Relaxed structures: Pm-3m SrMg(111) on P63/mmc AlTi4N3(0001)

1 cell of SrMg(111) on 4 of AlTi4N3(0001), with [01-1] along [11-20]; the film is strained by +0.8% and +0.8% in the plane and −0.3% along its normal. The learned potential PET-MAD placed the film on the substrate, for up to three pairs of terminations. DFT then relaxed up to 6 Å on each side of the interface, with the rest of the substrate held and the rest of the film rigid, and the same atoms of each slab alone.

The interface (4 Al, 5 Mg, 12 N, 5 Sr and 16 Ti atoms), relaxed in r2SCAN+rVV10:
42
Lattice="5.957 0 0 -2.9785 5.1589 0 0 0 35.84" pbc="T T F"
Al 1.485 0.855 6.712
Al 4.464 0.855 6.712
Al -0.004 3.435 6.712
Al 2.975 3.435 6.712
Ti 1.485 2.578 8.933
Ti 4.464 2.578 8.933
Ti -0.004 5.157 8.933
Ti 2.974 5.157 8.933
N -0.004 1.719 10.085
N 2.975 1.719 10.085
N -1.493 4.298 10.085
N 1.486 4.298 10.085
Ti 1.482 0.859 11.281
Ti 4.461 0.859 11.281
Ti -0.007 3.438 11.281
Ti 2.972 3.438 11.281
N 5.95 -0.001 12.525
N 1.483 2.579 12.525
N 4.462 2.578 12.524
N -0.006 5.158 12.526
Ti -0.007 1.72 13.788
Ti 2.972 1.72 13.785
Ti -1.496 4.298 13.786
Ti 1.482 4.298 13.786
N 1.486 0.857 15.001
N 4.462 0.857 15.002
N -0.004 3.438 15.002
N 2.974 3.438 14.985
Ti 1.492 2.582 16.121
Ti 4.453 2.583 16.121
Ti 2.974 5.149 16.12
Ti -0.006 5.158 16.118
Mg 0.005 1.711 18.471
Mg 2.949 3.45 18.664
Sr 2.967 0.001 19.402
Sr 0.003 1.714 21.88
Mg -0.004 5.157 23.169
Sr 2.964 3.445 24.184
Mg -0.012 1.729 25.473
Sr 2.967 0.008 26.628
Mg 2.966 3.45 27.667
Sr -0.014 1.726 29.002

The strained slab of Pm-3m SrMg(111) alone (5 Mg and 5 Sr atoms), relaxed in r2SCAN+rVV10:
10
Lattice="5.957 0 0 -2.9785 5.1589 0 0 0 24" pbc="T T F"
Mg -0.007 1.72 6.873
Sr -0.004 5.157 7.635
Mg 2.976 3.436 8.578
Sr -0.007 1.719 10.114
Mg 2.972 0 11.227
Sr 2.972 3.439 12.38
Mg -0.004 1.724 13.668
Sr 2.974 0.003 14.824
Mg 2.974 3.445 15.863
Sr -0.006 1.721 17.198

The interface (4 Al, 5 Mg, 12 N, 5 Sr and 16 Ti atoms), relaxed in r2SCAN+rVV10:
42
Lattice="5.957 0 0 -2.9785 5.1589 0 0 0 35.84" pbc="T T F"
Al 1.485 0.855 6.92
Al 4.464 0.855 6.92
Al -0.004 3.435 6.92
Al 2.975 3.435 6.92
Ti 1.485 2.578 9.141
Ti 4.464 2.578 9.141
Ti -0.004 5.157 9.141
Ti 2.974 5.157 9.141
N -0.004 1.719 10.294
N 2.975 1.719 10.294
N -1.493 4.298 10.294
N 1.486 4.298 10.294
Ti 1.482 0.859 11.49
Ti 4.461 0.859 11.49
Ti -0.007 3.438 11.49
Ti 2.972 3.438 11.49
N 1.483 2.578 12.734
N 4.462 2.579 12.734
N -0.006 5.158 12.735
N 2.973 5.158 12.734
Ti -0.007 1.72 13.995
Ti 2.973 1.714 13.994
Ti -1.492 4.3 13.994
Ti 1.479 4.301 13.993
N 1.493 0.854 15.216
N 4.456 0.854 15.216
N -0.004 3.446 15.216
N 2.975 3.437 15.174
Ti 1.491 2.582 16.309
Ti 4.455 2.583 16.311
Ti 2.974 5.15 16.309
Ti -0.005 5.158 16.396
Mg 0.009 1.714 18.889
Sr 2.987 3.435 19.123
Sr 0.007 5.155 20.729
Mg 2.971 3.444 22.379
Sr -0.007 1.724 23.07
Mg 2.98 0 24.471
Sr 2.98 3.436 25.611
Mg 0.008 1.719 27.059
Sr 2.984 0.001 28.062
Mg 2.982 3.441 28.9

The strained slab of Pm-3m SrMg(111) alone (5 Mg and 5 Sr atoms), relaxed in r2SCAN+rVV10:
10
Lattice="5.957 0 0 -2.9785 5.1589 0 0 0 24" pbc="T T F"
Sr 2.966 3.433 6.758
Mg -0.012 1.714 8.157
Sr -0.012 5.156 9.217
Mg 2.967 3.438 10.293
Sr -0.017 1.727 11.676
Mg 2.965 0.01 12.79
Sr 2.965 3.446 13.931
Mg -0.007 1.729 15.378
Sr 2.969 0.011 16.382
Mg 2.967 3.451 17.22

The interface (4 Al, 5 Mg, 12 N, 5 Sr and 16 Ti atoms), relaxed in r2SCAN+rVV10:
42
Lattice="5.957 0 0 -2.9785 5.1589 0 0 0 35.84" pbc="T T F"
Ti 1.491 2.573 6.841
Ti 4.47 2.573 6.841
Ti 0.002 5.153 6.841
Ti 2.98 5.153 6.841
N 1.49 0.859 7.975
N 4.469 0.859 7.975
N 0.001 3.439 7.975
N 2.98 3.439 7.975
Ti 0 1.719 9.206
Ti 2.979 1.719 9.206
Ti -1.489 4.298 9.206
Ti 1.49 4.298 9.206
N -1.485 2.578 10.444
N 1.493 2.578 10.444
N -2.974 5.158 10.444
N 0.004 5.158 10.444
Ti 1.496 0.86 11.696
Ti 4.476 0.856 11.693
Ti 0.011 3.435 11.697
Ti 2.983 3.435 11.697
N 0.009 1.72 12.902
N 2.981 1.719 12.903
N -1.484 4.297 12.89
N 1.495 4.293 12.903
Ti -1.483 2.584 14.036
Ti -2.967 5.153 14.033
Ti 0 5.153 14.036
Ti 1.495 2.576 14.085
Al 4.474 0.86 16.173
Al 1.493 0.795 16.304
Al -0.05 3.47 16.315
Al 3.033 3.468 16.305
Mg 1.489 2.572 18.529
Mg -1.496 4.294 18.859
Sr 4.46 0.852 19.387
Sr 1.493 2.554 21.893
Mg 4.463 0.838 23.137
Sr -1.512 4.288 24.163
Mg 1.469 2.572 25.452
Sr 4.447 0.851 26.608
Mg -1.51 4.293 27.646
Sr 1.467 2.569 28.982
